Relaxed crystal structures

TiS (P4/nmm), relaxed in r2SCAN:
{"group": "P4/nmm", "origin": 2, "cell": {"a": 3.319, "c": 5.88}, "sites": [["Ti", "2c", 0.25, 0.25, 0.1503], ["S", "2c", 0.25, 0.25, 0.7227]]}

HfS (P4/nmm), relaxed in r2SCAN:
{"group": "P4/nmm", "origin": 2, "cell": {"a": 3.449, "c": 5.897}, "sites": [["Hf", "2c", 0.25, 0.25, 0.1837], ["S", "2c", 0.25, 0.25, 0.6702]]}

ZrSe (P4/nmm), relaxed in r2SCAN:
{"group": "P4/nmm", "origin": 2, "cell": {"a": 3.646, "c": 6.301}, "sites": [["Zr", "2c", 0.25, 0.25, 0.154], ["Se", "2c", 0.25, 0.25, 0.6966]]}

HfSe (P4/nmm), relaxed in r2SCAN:
{"group": "P4/nmm", "origin": 2, "cell": {"a": 3.555, "c": 6.439}, "sites": [["Hf", "2c", 0.25, 0.25, 0.1455], ["Se", "2c", 0.25, 0.25, 0.6905]]}

ZrTe (P4/nmm), relaxed in r2SCAN:
{"group": "P4/nmm", "origin": 2, "cell": {"a": 3.794, "c": 7.317}, "sites": [["Zr", "2c", 0.25, 0.25, 0.1236], ["Te", "2c", 0.25, 0.25, 0.7077]]}
